Relaxed point defects in Nb2SiTe4 (P21/c)

Each is one defect in a periodic cell, named by the atoms that it adds and removes. Nearby atoms may have rearranged, and its site needn't be the most stable one. Unless it was free, the lattice is the bulk crystal's, which may come from another functional.

One Nb vacancy (Nb15Si8Te32, charge -1), relaxed in r2SCAN+rVV10:
55
Lattice="5.7125 -7.918 6.1811 5.7125 7.918 6.1811 -3.6767 0 12.1828" pbc="T T T"
Te 1.415 0.86 1.877
Te 0.409 -0.873 5.227
Si 5.713 -3.972 6.19
Si 5.709 3.968 6.177
Nb 5.533 -1.289 6.795
Nb 5.524 6.636 6.832
Te 3.493 0.856 6.998
Te 3.401 -3.096 7.311
Te 3.398 4.815 7.313
Te -0.447 0.806 8.104
Te 7.102 0.87 8.08
Te 7.02 -3.093 8.407
Te 7.007 4.805 8.408
Nb 5.001 -5.272 8.579
Nb 4.975 2.664 8.607
Si 4.789 -0.005 9.221
Si 4.77 -7.864 9.319
Nb 4.614 -2.677 9.833
Nb 4.599 5.239 9.873
Te 2.568 3.086 10.048
Te 2.647 -4.816 10.105
Te 2.484 -0.879 10.375
Te 6.185 3.079 11.147
Te 6.102 -4.808 11.153
Te -1.462 -0.886 11.39
Te 6.085 -0.863 11.448
Nb 4.057 1.288 11.638
Si 3.882 -4.04 12.247
Si 3.876 4.011 12.254
Nb 3.713 6.789 12.813
Nb 3.69 -1.274 12.915
Te 1.657 0.879 13.09
Te 9.215 0.856 13.159
Te 1.584 -3.091 13.397
Te 1.6 4.898 13.393
Te 5.276 0.896 14.172
Te 5.159 -3.096 14.484
Te 5.141 4.891 14.47
Nb 3.15 -5.287 14.671
Nb 3.146 2.707 14.668
Si 2.947 -7.901 15.328
Si 2.963 0.012 15.304
Nb 2.774 -2.672 15.916
Nb 2.76 5.271 15.957
Te 0.752 -4.813 16.133
Te 0.735 3.105 16.12
Te 0.645 -0.863 16.45
Te 8.197 -0.874 16.488
Te 4.344 -4.818 17.219
Te 4.352 3.1 17.213
Te 4.257 -0.853 17.528
Nb 2.226 -6.643 17.734
Nb 2.222 1.288 17.717
Te 7.288 0.787 19.379
Te 6.339 -0.89 22.677

One Nb vacancy (Nb15Si8Te32, charge -3), relaxed in r2SCAN+rVV10:
55
Lattice="5.7125 -7.918 6.1811 5.7125 7.918 6.1811 -3.6767 0 12.1828" pbc="T T T"
Te 1.431 0.861 1.866
Te 0.423 -0.91 5.206
Si 5.712 -3.968 6.198
Nb 5.525 -1.278 6.817
Nb 5.522 6.643 6.82
Te 3.481 0.862 7.002
Te 3.396 -3.114 7.327
Te 3.397 4.817 7.297
Te -0.458 0.823 8.054
Te 7.11 0.867 8.092
Te 7.007 -3.111 8.426
Te 7.008 4.807 8.393
Nb 4.998 -5.286 8.573
Nb 4.981 2.659 8.59
Si 4.784 -0.024 9.23
Si 4.775 -7.86 9.31
Nb 4.604 -2.7 9.85
Nb 4.595 5.225 9.859
Te 2.571 3.068 10.034
Te 2.625 -4.824 10.12
Te 2.475 -0.891 10.372
Te 6.184 3.064 11.136
Te 6.113 -4.817 11.181
Te -1.46 -0.875 11.375
Te 6.086 -0.881 11.451
Nb 4.057 1.269 11.637
Si 3.878 4.002 12.238
Si 3.868 -4.166 12.3
Nb 3.728 6.771 12.793
Nb 3.684 -1.298 12.921
Te 1.657 0.879 13.084
Te 9.207 0.861 13.14
Te 1.541 -3.049 13.434
Te 1.604 4.903 13.385
Te 5.279 0.883 14.169
Te 5.177 -3.05 14.539
Te 5.149 4.89 14.462
Nb 3.145 -5.19 14.691
Nb 3.157 2.708 14.659
Si 2.958 -7.856 15.294
Si 2.961 0.01 15.306
Nb 2.764 5.274 15.947
Nb 2.757 -2.653 15.964
Te 0.743 -4.81 16.143
Te 0.743 3.109 16.107
Te 8.196 -0.892 16.48
Te 0.637 -0.835 16.468
Te 4.349 -4.811 17.235
Te 4.358 3.104 17.21
Te 4.254 -0.832 17.547
Nb 2.231 -6.644 17.72
Nb 2.22 1.299 17.734
Si 2.033 3.977 18.354
Te 7.34 0.823 19.34
Te 6.344 -0.874 22.653

One Si vacancy (Nb16Si7Te32, charge -4), relaxed in r2SCAN+rVV10:
55
Lattice="5.7125 -7.918 6.1811 5.7125 7.918 6.1811 -3.6767 0 12.1828" pbc="T T T"
Te 1.279 0.798 1.957
Te 0.298 -0.771 5.135
Si 5.704 -3.993 6.192
Si 5.705 3.973 6.203
Nb 5.526 -1.281 6.802
Nb 5.547 6.606 6.757
Te 3.485 0.861 6.995
Te 3.387 -3.053 7.293
Te 3.402 4.831 7.377
Te -0.429 0.844 7.986
Te 7.12 0.861 8.078
Te 7.019 -3.06 8.403
Nb 5.002 -5.204 8.539
Te 6.978 4.831 8.459
Nb 4.988 2.65 8.601
Si 4.793 0.001 9.225
Nb 4.597 -2.648 9.848
Nb 4.583 5.206 9.909
Te 2.606 -4.828 9.989
Te 2.565 3.063 10.046
Te 2.466 -0.859 10.371
Te 6.183 -4.829 11.073
Te 6.2 3.057 11.156
Te -1.451 -0.837 11.364
Te 6.1 -0.858 11.454
Nb 4.06 1.283 11.647
Nb 4.037 -6.604 11.692
Si 3.879 -3.971 12.247
Si 3.881 3.995 12.257
Nb 3.691 -1.289 12.9
Nb 3.691 6.635 12.901
Te 1.648 0.863 13.103
Te 9.288 0.775 13.312
Te 1.56 -3.092 13.395
Te 1.557 4.837 13.406
Te 5.277 0.861 14.184
Te 5.173 -3.1 14.496
Te 5.179 4.833 14.507
Nb 3.148 -5.256 14.676
Nb 3.15 2.686 14.684
Si 2.955 -7.918 15.315
Si 2.955 0.001 15.316
Nb 2.759 -2.684 15.948
Nb 2.761 5.258 15.955
Te 0.729 -4.83 16.123
Te 0.736 3.102 16.136
Te 0.633 -0.858 16.448
Te 8.306 -0.798 16.491
Te 4.352 -4.835 17.226
Te 4.349 3.094 17.236
Te 4.261 -0.863 17.53
Nb 2.218 -6.633 17.73
Nb 2.219 1.291 17.732
Te 7.359 0.838 19.267
Te 6.337 -0.842 22.644

One Si vacancy (Nb16Si7Te32, charge -3, atomic moments summing to 0.8 μB), relaxed in r2SCAN+rVV10:
55
Lattice="5.7125 -7.918 6.1811 5.7125 7.918 6.1811 -3.6767 0 12.1828" pbc="T T T"
Te 1.331 0.826 1.92
Te 0.332 -0.805 5.202
Si 5.703 3.987 6.206
Nb 5.522 -1.272 6.803
Nb 5.54 6.64 6.768
Te 3.484 0.871 7.003
Te 3.393 -3.067 7.291
Te 3.403 4.865 7.371
Te -0.434 0.847 7.995
Te 7.115 0.873 8.084
Te 7.014 -3.07 8.394
Nb 5.007 -5.228 8.517
Te 6.977 4.866 8.454
Nb 4.986 2.673 8.603
Si 4.793 0.001 9.224
Nb 4.599 -2.671 9.846
Nb 4.578 5.23 9.932
Te 2.609 -4.864 9.995
Te 2.57 3.072 10.055
Te 2.471 -0.871 10.365
Te 6.182 -4.864 11.078
Te 6.192 3.069 11.157
Te 6.101 -0.869 11.447
Te -1.457 -0.841 11.359
Nb 4.063 1.274 11.645
Nb 4.045 -6.638 11.682
Si 3.881 -3.985 12.242
Si 3.877 3.984 12.276
Nb 3.693 -1.29 12.894
Nb 3.692 6.626 12.913
Te 1.652 0.862 13.099
Te 9.253 0.807 13.246
Te 1.563 -3.095 13.382
Te 1.558 4.825 13.413
Te 5.278 0.858 14.182
Te 5.177 -3.101 14.485
Te 5.176 4.819 14.518
Nb 3.149 -5.249 14.673
Nb 3.148 2.677 14.694
Si 2.955 -7.917 15.316
Si 2.955 0.001 15.316
Nb 2.761 -2.674 15.938
Nb 2.759 5.251 15.958
Te 0.732 -4.817 16.114
Te 0.732 3.103 16.146
Te 0.631 -0.855 16.449
Te 8.255 -0.823 16.529
Te 4.35 -4.823 17.217
Te 4.345 3.097 17.249
Te 4.256 -0.86 17.534
Nb 2.217 -6.624 17.719
Nb 2.215 1.292 17.738
Si 2.031 -3.982 18.355
Te 7.365 0.842 19.273
Te 6.343 -0.845 22.637

One interstitial Nb atom (Nb17Si8Te32, charge +1), loosely relaxed in r2SCAN+rVV10:
57
Lattice="5.7125 -7.918 6.1811 5.7125 7.918 6.1811 -3.6767 0 12.1828" pbc="T T T"
Te 1.427 0.84 1.926
Te 0.366 -0.883 5.27
Si 5.58 -4.005 6.11
Si 5.617 4.002 6.177
Nb 5.539 -1.199 6.838
Nb 5.48 6.658 6.811
Te 3.447 0.865 7.077
Te 3.449 -3.078 7.35
Te 3.331 4.876 7.326
Te -0.423 0.803 7.93
Te 7.105 0.937 8.121
Te 7.119 -3.068 8.418
Te 6.966 4.836 8.4
Nb 5.038 -5.222 8.643
Nb 4.958 2.709 8.599
Si 4.804 -7.894 9.231
Si 4.823 0.035 9.272
Nb 4.663 -2.645 9.884
Nb 4.56 5.268 9.858
Te 2.579 3.09 10.022
Te 2.626 -4.756 10.084
Te 2.507 -0.898 10.405
Te -0.66 2.157 10.959
Te 6.236 -4.806 11.188
Te 6.165 3.121 11.152
Te -1.514 -1.036 11.389
Te 6.128 -0.843 11.518
Nb 4.083 -6.616 11.639
Nb 4.049 1.287 11.653
Si 3.913 -3.957 12.333
Si 3.839 3.966 12.25
Nb 3.639 6.641 12.873
Nb 3.716 -1.295 12.956
Te 1.619 0.835 13.071
Te 9.242 0.928 13.19
Te 1.48 4.858 13.327
Te 1.572 -3.138 13.363
Te 5.231 0.923 14.197
Te 5.095 4.821 14.491
Nb 3.056 2.693 14.653
Nb 3.24 -5.222 14.836
Te 5.164 -3.088 14.768
Si 2.855 0.077 15.255
Nb 2.623 -2.49 15.9
Nb 2.656 5.242 15.923
Te 0.723 -4.826 16.139
Te 0.639 3.115 16.124
Te 0.521 -0.759 16.513
Te 8.161 -0.799 16.527
Te 4.255 3.13 17.207
Te 4.247 -0.627 17.514
Nb 2.342 -6.614 17.728
Nb 4.231 -3.388 17.816
Nb 2.125 1.351 17.775
Te 7.415 0.947 19.309
Si 8.653 -0.014 21.494
Te 6.32 -0.796 22.641

One interstitial Nb atom (Nb17Si8Te32, charge +3, atomic moments summing to 1.7 μB), loosely relaxed in r2SCAN+rVV10:
57
Lattice="5.7125 -7.918 6.1811 5.7125 7.918 6.1811 -3.6767 0 12.1828" pbc="T T T"
Te 1.368 0.823 1.897
Te 0.314 -0.873 5.263
Si 5.643 3.957 6.153
Nb 5.613 -1.275 6.85
Nb 5.459 6.616 6.815
Te 3.51 0.83 7.006
Te 3.451 -3.066 7.34
Te 3.336 4.795 7.3
Te -0.498 0.833 7.975
Te 7.108 0.965 8.041
Te 6.974 4.829 8.385
Te 7.029 -3.117 8.495
Nb 4.985 -5.261 8.61
Nb 4.968 2.677 8.599
Si -2.745 0.01 9.142
Si 4.761 -0.012 9.255
Nb 4.552 5.235 9.829
Nb 4.614 -2.683 9.895
Te 2.554 -4.805 10.024
Te 2.551 3.068 10.028
Te 2.47 -0.879 10.343
Te 6.152 -4.891 11.182
Te 6.188 3.111 11.158
Te -1.529 -0.895 11.342
Te 6.091 -0.853 11.48
Nb 3.987 -6.658 11.617
Nb 4.042 1.279 11.642
Si 3.925 3.948 12.214
Si 3.841 -3.973 12.275
Nb 3.681 -1.29 12.892
Nb 3.596 6.619 12.856
Te 1.596 0.839 13.05
Te 9.161 0.901 13.208
Te 1.486 4.753 13.281
Te 1.539 -3.084 13.4
Te 5.227 0.896 14.183
Te 5.165 -3.122 14.478
Te 5.089 4.843 14.481
Nb 3.101 -5.244 14.685
Nb 3.07 2.679 14.656
Si 2.853 0.02 15.217
Si 10.462 -0.011 15.399
Nb 2.778 -2.674 15.946
Nb 2.646 5.259 15.896
Te 0.665 3.066 16.125
Te 0.709 -4.77 16.155
Te 0.642 -0.889 16.499
Te 8.126 -0.87 16.487
Te 4.337 -4.862 17.207
Te 4.289 3.145 17.178
Te 4.281 -0.816 17.449
Nb 2.174 -6.63 17.729
Nb 2.215 1.289 17.705
Si 2.037 -3.963 18.341
Te 7.273 0.898 19.28
Nb 5.287 -1.145 20.08
Te 6.268 -0.82 22.69

One interstitial Nb atom (Nb17Si8Te32, charge +5), loosely relaxed in r2SCAN+rVV10:
57
Lattice="5.7125 -7.918 6.1811 5.7125 7.918 6.1811 -3.6767 0 12.1828" pbc="T T T"
Te 1.3 0.841 2.103
Te 0.329 -0.85 5.226
Si 5.552 -3.927 6.197
Si 5.723 3.954 6.203
Nb 5.524 -1.268 6.821
Nb 5.517 6.641 6.822
Te 3.507 0.866 6.998
Te 3.34 -3.073 7.303
Te 3.395 4.816 7.294
Te -0.471 0.851 7.956
Te 7.131 0.88 8.113
Te 6.98 -3.129 8.393
Te 6.987 4.863 8.434
Nb 4.927 -5.241 8.605
Nb 4.991 2.663 8.612
Si 4.821 -0.007 9.208
Nb 4.591 -2.67 9.837
Nb 4.556 5.236 9.845
Te 2.578 3.053 10.041
Te 2.519 -4.805 10.05
Te 2.497 -0.865 10.351
Te 6.153 -4.84 11.145
Te 6.215 3.11 11.14
Te -1.405 -0.981 11.355
Te 6.143 -0.893 11.418
Nb 4.004 -6.641 11.625
Nb 4.147 1.265 11.602
Si 3.861 -3.968 12.235
Si 3.885 3.944 12.258
Nb -0.594 1.291 12.41
Nb 3.765 -1.32 12.879
Nb 3.662 6.625 12.866
Te 9.171 0.87 13.139
Te 1.898 0.753 13.174
Te 1.576 -3.05 13.388
Te 1.565 4.792 13.416
Te 5.354 0.873 14.169
Te 5.223 -3.114 14.445
Te 5.186 4.828 14.46
Nb 3.13 -5.232 14.623
Nb 3.201 2.683 14.727
Si 3.14 -0.013 15.444
Si 10.249 -0.032 15.408
Nb 2.772 -2.638 15.933
Nb 2.795 5.264 15.948
Te 0.727 -4.809 16.099
Te 0.764 3.095 16.157
Te 8.076 -0.908 16.528
Te 0.675 -0.826 16.454
Te 4.309 -4.637 17.124
Te 4.387 3.113 17.255
Te 4.3 -0.891 17.614
Nb 2.259 -6.628 17.715
Nb 2.26 1.296 17.751
Te 7.306 0.868 19.274
Si 8.593 0.023 21.412
Te 6.347 -0.875 22.645

One interstitial Nb atom (Nb17Si8Te32, charge -1), relaxed in r2SCAN+rVV10:
57
Lattice="5.7125 -7.918 6.1811 5.7125 7.918 6.1811 -3.6767 0 12.1828" pbc="T T T"
Te 1.412 0.757 1.942
Te 0.315 -0.901 5.273
Si 5.609 3.963 6.166
Nb 5.756 -1.261 6.827
Nb 5.461 6.595 6.805
Te 3.458 0.862 7.062
Te 3.637 -3.101 7.289
Te 3.307 4.837 7.303
Te -0.453 0.801 7.972
Te 7.123 0.949 8.126
Te 6.954 4.798 8.403
Nb 4.93 2.683 8.589
Nb 5.054 -5.281 8.666
Te 7.156 -3.189 8.669
Si 4.799 -0.004 9.238
Si 4.775 7.902 9.233
Nb 4.528 5.239 9.842
Nb 4.658 -2.664 9.908
Te 2.615 -4.77 10.041
Te 2.514 3.078 10.005
Te 2.476 -0.927 10.353
Te 6.202 -4.869 11.233
Te 6.131 3.123 11.153
Te -1.525 -1.018 11.34
Te 6.113 -0.828 11.508
Nb 4.007 1.276 11.608
Nb 4.03 -6.631 11.651
Si 3.793 3.951 12.217
Si 3.882 -3.956 12.314
Nb 3.697 -1.301 12.908
Nb 3.589 6.639 12.874
Te 1.576 0.823 13.022
Te 9.22 0.908 13.202
Te 1.419 4.881 13.307
Te 1.56 -3.126 13.381
Te 5.207 0.949 14.127
Te 5.061 4.815 14.456
Te 5.198 -3.093 14.607
Nb 3.017 2.687 14.618
Nb 3.213 -5.231 14.735
Si 2.861 0.058 15.216
Nb 2.823 -2.509 15.934
Nb 2.625 5.236 15.904
Te 0.642 3.076 16.123
Te 0.846 -4.743 16.218
Te 0.655 -0.825 16.54
Te 8.134 -0.823 16.511
Te 4.698 -5.42 17.247
Te 4.254 3.165 17.161
Te 4.447 -0.374 17.342
Nb 2.263 -6.707 17.755
Nb 2.173 1.344 17.783
Nb 4.331 -2.875 18.258
Si 2.199 -4.113 18.398
Te 7.349 0.946 19.297
Si 8.619 -0.002 21.493
Te 6.269 -0.836 22.638

One interstitial Nb atom (Nb17Si8Te32, charge +2, atomic moments summing to 2.5 μB), loosely relaxed in r2SCAN+rVV10:
57
Lattice="5.7125 -7.918 6.1811 5.7125 7.918 6.1811 -3.6767 0 12.1828" pbc="T T T"
Te 1.376 0.831 1.906
Te 0.324 -0.869 5.264
Si 5.658 3.96 6.158
Nb 5.606 -1.27 6.844
Nb 5.478 6.619 6.821
Te 3.506 0.84 7.002
Te 3.445 -3.069 7.332
Te 3.347 4.805 7.301
Te -0.497 0.838 7.977
Te 7.097 0.97 8.038
Te 6.982 4.83 8.396
Te 7.018 -3.136 8.484
Nb 4.98 -5.262 8.611
Nb 4.966 2.683 8.601
Si -2.754 0.008 9.15
Si 4.763 -0.013 9.245
Nb 4.557 5.238 9.836
Nb 4.598 -2.682 9.889
Te 2.545 -4.813 10.023
Te 2.548 3.073 10.023
Te 2.46 -0.877 10.342
Te 6.148 -4.877 11.18
Te 6.187 3.106 11.158
Te -1.511 -0.889 11.348
Te 6.08 -0.856 11.476
Nb 3.993 -6.659 11.617
Nb 4.035 1.28 11.637
Si 3.919 3.945 12.217
Si 3.831 -3.973 12.273
Nb 3.667 -1.29 12.889
Nb 3.611 6.62 12.862
Te 1.593 0.851 13.053
Te 9.17 0.891 13.2
Te 1.503 4.764 13.301
Te 1.528 -3.091 13.401
Te 5.219 0.885 14.18
Te 5.151 -3.118 14.477
Te 5.106 4.835 14.479
Nb 3.1 -5.247 14.688
Nb 3.078 2.682 14.666
Si 2.839 0.019 15.226
Si 10.466 -0.008 15.401
Nb 2.759 -2.681 15.942
Nb 2.676 5.251 15.91
Te 0.672 3.083 16.126
Te 0.704 -4.797 16.153
Te 0.622 -0.892 16.498
Te 8.13 -0.87 16.494
Te 4.341 -4.852 17.211
Te 4.304 3.13 17.189
Te 4.305 -0.798 17.416
Nb 2.191 -6.628 17.732
Nb 2.207 1.29 17.696
Si 2.039 -3.953 18.333
Te 7.277 0.886 19.283
Nb 5.244 -1.151 20.062
Te 6.277 -0.834 22.69

One interstitial Si atom (Nb16Si9Te32, charge +4), loosely relaxed in r2SCAN+rVV10:
57
Lattice="5.7125 -7.918 6.1811 5.7125 7.918 6.1811 -3.6767 0 12.1828" pbc="T T T"
Si 0.108 0.607 3.719
Te 0.499 -1.117 5.451
Nb 5.576 6.608 6.726
Nb 5.538 -1.282 6.811
Te 3.498 0.859 6.999
Te 3.403 -3.077 7.318
Te 3.405 4.794 7.273
Te -0.44 0.865 8.034
Te 7.115 0.869 8.088
Te 7.031 -3.106 8.41
Te 7.007 4.833 8.406
Nb 5.02 -5.207 8.521
Nb 4.983 2.675 8.593
Si 4.795 -0.005 9.224
Nb 4.604 -2.689 9.851
Nb 4.566 5.207 9.895
Te 2.568 -4.837 10.031
Te 2.556 3.092 10.031
Te 2.475 -0.881 10.356
Te 6.184 3.074 11.132
Te 6.194 -4.791 11.209
Te -1.401 -0.875 11.299
Te 6.087 -0.873 11.45
Nb 4.049 1.273 11.637
Nb 3.98 -6.608 11.746
Si 3.8 -3.938 12.299
Si 3.833 3.925 12.276
Nb 3.677 -1.286 12.896
Nb 3.658 6.645 12.934
Te 9.088 1.059 13.023
Te 1.66 0.857 13.085
Te 1.53 -3.08 13.409
Te 1.531 4.827 13.401
Te -2.033 0.86 13.959
Te 5.269 0.866 14.168
Te 5.166 -3.103 14.49
Te 5.162 4.825 14.511
Nb 3.136 -5.256 14.684
Nb 3.141 2.671 14.676
Si 9.743 -0.365 14.938
Si 2.954 -0.004 15.313
Nb 2.751 5.245 15.943
Nb 2.761 -2.68 15.951
Te 0.728 -4.833 16.122
Te 0.736 3.085 16.137
Te 0.638 -0.877 16.463
Te 7.984 -0.875 16.628
Te 4.363 -4.845 17.219
Te 4.36 3.081 17.219
Te 4.25 -0.866 17.538
Nb 2.226 -6.654 17.695
Nb 2.227 1.275 17.735
Si 2.072 -3.933 18.34
Si 2.067 3.93 18.338
Te 7.286 0.859 19.329
Si 8.652 -0.006 21.497
Te 6.325 -0.88 22.605

One interstitial Si atom (Nb16Si9Te32, charge -2), loosely relaxed in r2SCAN+rVV10:
57
Lattice="5.7125 -7.918 6.1811 5.7125 7.918 6.1811 -3.6767 0 12.1828" pbc="T T T"
Si 0.691 0.875 1.539
Te 0.307 -0.816 5.191
Si 5.636 -3.979 6.165
Nb 5.321 6.625 6.73
Nb 5.648 -1.31 6.914
Te 3.581 0.845 7.011
Te 3.373 -2.982 7.316
Te 3.326 4.706 7.295
Te -0.512 0.856 7.942
Te 7.199 0.905 8.112
Te 7.001 -3.256 8.41
Te 6.948 4.949 8.366
Nb 4.782 -5.236 8.535
Nb 5.031 2.678 8.604
Si 4.891 0.004 9.258
Nb 4.556 5.247 9.823
Nb 4.596 -2.68 9.869
Te 2.455 -4.743 10.062
Te 2.621 3.044 10.077
Te 2.545 -0.812 10.401
Te 6.113 -4.916 11.046
Te 6.256 3.176 11.127
Te 6.162 -0.919 11.456
Te -1.622 -0.732 11.45
Nb 3.959 -6.635 11.585
Nb 4.198 1.299 11.666
Si 3.859 -3.962 12.247
Si 3.916 3.97 12.279
Nb 3.767 -1.272 12.929
Nb 3.635 6.625 12.861
Te 1.778 0.91 13.061
Te 8.974 0.871 13.108
Te 1.586 -3.008 13.397
Te 1.565 4.773 13.416
Te 5.349 0.88 14.221
Te 5.213 -3.176 14.485
Te 5.184 4.901 14.507
Nb 3.094 -5.241 14.642
Nb 3.209 2.69 14.717
Te -0.963 0.747 14.934
Si 10.4 0.011 15.299
Si 3.031 0 15.352
Nb 2.819 -2.701 15.949
Te 0.636 -4.7 16.02
Nb 2.776 5.281 15.951
Te 0.796 3.105 16.176
Te 8.117 -0.907 16.522
Te 0.768 -1.01 16.655
Te 4.253 -4.916 17.23
Te 4.398 3.148 17.271
Nb 1.976 -6.592 17.588
Te 4.335 -0.919 17.574
Nb 2.309 1.271 17.76
Si 2.057 3.969 18.358
Te 7.303 0.864 19.237
Si 8.584 0.004 21.467
Te 6.24 -0.934 22.534

One interstitial Si atom (Nb16Si9Te32, charge -1, atomic moments summing to 0.7 μB), loosely relaxed in r2SCAN+rVV10:
57
Lattice="5.7125 -7.918 6.1811 5.7125 7.918 6.1811 -3.6767 0 12.1828" pbc="T T T"
Si 0.748 0.771 1.518
Te 2.498 0.952 3.111
Te 0.308 -0.854 5.231
Si 5.654 -3.986 6.144
Nb 5.365 6.592 6.737
Nb 5.592 -1.305 6.858
Te 3.548 0.854 6.987
Te 3.382 -3.034 7.3
Te 3.341 4.719 7.3
Te -0.487 0.855 7.951
Te 7.163 0.878 8.094
Te 7.003 -3.185 8.392
Te 6.963 4.906 8.396
Nb 4.876 -5.261 8.543
Nb 5.01 2.664 8.601
Si 4.84 -0.003 9.236
Nb 4.591 -2.679 9.847
Nb 4.557 5.232 9.833
Te 2.503 -4.782 10.036
Te 2.588 3.053 10.061
Te 2.503 -0.831 10.379
Te 6.13 -4.86 11.095
Te 6.22 3.133 11.133
Te 6.124 -0.894 11.442
Te -1.563 -0.756 11.449
Nb 3.998 -6.634 11.595
Nb 4.124 1.292 11.656
Si 3.857 -3.957 12.243
Si 3.889 3.969 12.274
Nb 3.73 -1.278 12.907
Nb 3.641 6.624 12.866
Te 1.717 0.891 13.1
Te 9.033 0.866 13.114
Te 1.572 -3.04 13.379
Te 1.562 4.796 13.419
Te 5.327 0.877 14.194
Te 5.202 -3.148 14.468
Te 5.196 4.881 14.486
Nb 3.112 -5.243 14.643
Nb 3.2 2.697 14.707
Si 3.029 0.009 15.327
Si 10.423 -0.018 15.316
Nb 2.806 -2.698 15.92
Nb 2.807 5.291 15.949
Te 0.658 -4.728 16.03
Te 0.839 3.181 16.18
Te 0.751 -0.978 16.545
Te 8.134 -0.889 16.52
Te 4.282 -4.886 17.218
Te 4.409 3.133 17.257
Nb 2.039 -6.598 17.6
Te 4.306 -0.907 17.551
Nb 2.292 1.28 17.742
Si 2.089 3.96 18.376
Te 7.324 0.862 19.242
Si 8.617 0.01 21.47
Te 6.278 -0.921 22.552

One interstitial Te atom (Nb16Si8Te33, charge +2), relaxed in r2SCAN+rVV10:
57
Lattice="5.7125 -7.918 6.1811 5.7125 7.918 6.1811 -3.6767 0 12.1828" pbc="T T T"
Te 1.349 0.828 1.924
Te 0.344 -0.874 5.258
Si 5.664 -3.995 6.148
Si 5.686 3.983 6.161
Nb 5.517 6.617 6.845
Nb 5.628 -1.279 6.884
Te 3.529 0.859 6.983
Te 3.416 -3.081 7.32
Te 3.365 4.8 7.3
Te 7.162 1.227 7.949
Te -0.437 0.864 7.992
Te 6.994 4.833 8.43
Te 6.863 -3.47 8.504
Nb 4.86 -5.356 8.616
Nb 4.944 2.697 8.633
Si -2.717 0.02 9.134
Si 4.773 -0.034 9.229
Nb 4.551 5.237 9.848
Nb 4.573 -2.72 9.876
Te 2.529 3.086 10.035
Te 2.504 -4.833 10.075
Te 2.472 -0.87 10.316
Te 6.154 -4.906 11.168
Te 6.181 3.096 11.158
Te -1.459 -0.869 11.376
Te 6.096 -0.879 11.42
Nb 4.033 -6.646 11.644
Nb 4.047 1.288 11.607
Si 3.841 -3.966 12.273
Si 3.895 3.948 12.253
Nb 3.677 -1.286 12.863
Nb 3.657 6.63 12.9
Te 1.614 0.879 13.031
Te 9.141 0.813 13.167
Te 1.537 -3.09 13.397
Te 1.565 4.8 13.358
Te 5.241 0.876 14.146
Te 5.168 -3.094 14.478
Te 5.172 4.832 14.479
Nb 3.15 -5.229 14.69
Nb 3.122 2.692 14.655
Si 2.852 0.027 15.198
Si 10.433 -0.046 15.416
Nb 2.765 -2.657 15.921
Nb 2.753 5.264 15.927
Te 0.729 -4.82 16.137
Te 0.709 3.129 16.118
Te 0.646 -0.876 16.506
Te 8.133 -0.876 16.556
Te 4.339 -4.806 17.246
Te 4.333 3.147 17.17
Te 4.273 -0.735 17.326
Nb 2.221 1.313 17.665
Nb 2.216 -6.638 17.753
Te 7.382 0.928 19.251
Te 4.828 -1.183 20.183
Te 6.407 -0.83 22.736

One interstitial Te atom (Nb16Si8Te33, charge -2), relaxed in r2SCAN+rVV10:
57
Lattice="5.7125 -7.918 6.1811 5.7125 7.918 6.1811 -3.6767 0 12.1828" pbc="T T T"
Te 1.407 0.929 1.939
Si -0.875 -0.005 3.086
Te 0.433 -0.883 5.301
Si 5.581 -3.972 6.143
Si 5.693 3.977 6.18
Nb 5.355 -1.289 6.741
Te 3.346 0.923 6.933
Nb 5.619 6.613 6.922
Te 3.262 -3.14 7.291
Te 3.391 4.887 7.336
Te -0.389 0.914 8.035
Te 6.9 0.909 8.045
Te 6.872 -3.139 8.325
Te 7.031 4.722 8.447
Nb 4.908 -5.266 8.584
Nb 4.856 2.703 8.593
Si -2.682 -0.015 9.151
Si 4.622 0.008 9.159
Nb 4.527 -2.684 9.814
Nb 4.621 5.248 9.892
Te 2.554 -4.869 10.069
Te 2.522 3.163 10.079
Te 2.375 -0.887 10.328
Te 6.224 -4.76 11.088
Te 6.17 3.023 11.12
Te -1.408 -0.864 11.409
Te 6.016 -0.851 11.364
Nb 4 1.27 11.613
Nb 4.172 -6.595 11.654
Si 3.891 -3.967 12.259
Si 3.984 3.929 12.312
Nb 3.611 -1.313 12.849
Nb 3.768 6.636 12.946
Te 1.604 0.893 13.046
Te 9.21 0.794 13.214
Te 1.502 -3.149 13.356
Te 1.674 4.788 13.371
Te 5.221 0.777 14.141
Te 5.12 -3.066 14.5
Te 5.253 4.761 14.53
Nb 3.14 -5.242 14.697
Nb 3.162 2.631 14.687
Si 2.788 -0.011 15.246
Nb 2.648 -2.669 15.888
Nb 2.827 5.228 15.978
Te 0.691 -4.905 16.111
Te 0.708 3.168 16.078
Te 0.484 -0.872 16.374
Te 8.239 -0.857 16.608
Te 4.315 3.018 17.235
Te 4.296 -4.746 17.258
Te 4.102 -0.796 17.417
Nb 2.091 1.307 17.68
Nb 2.236 -6.643 17.761
Te 7.487 0.976 19.17
Te 5.414 -1.051 20.078
Te 6.428 -0.915 22.841
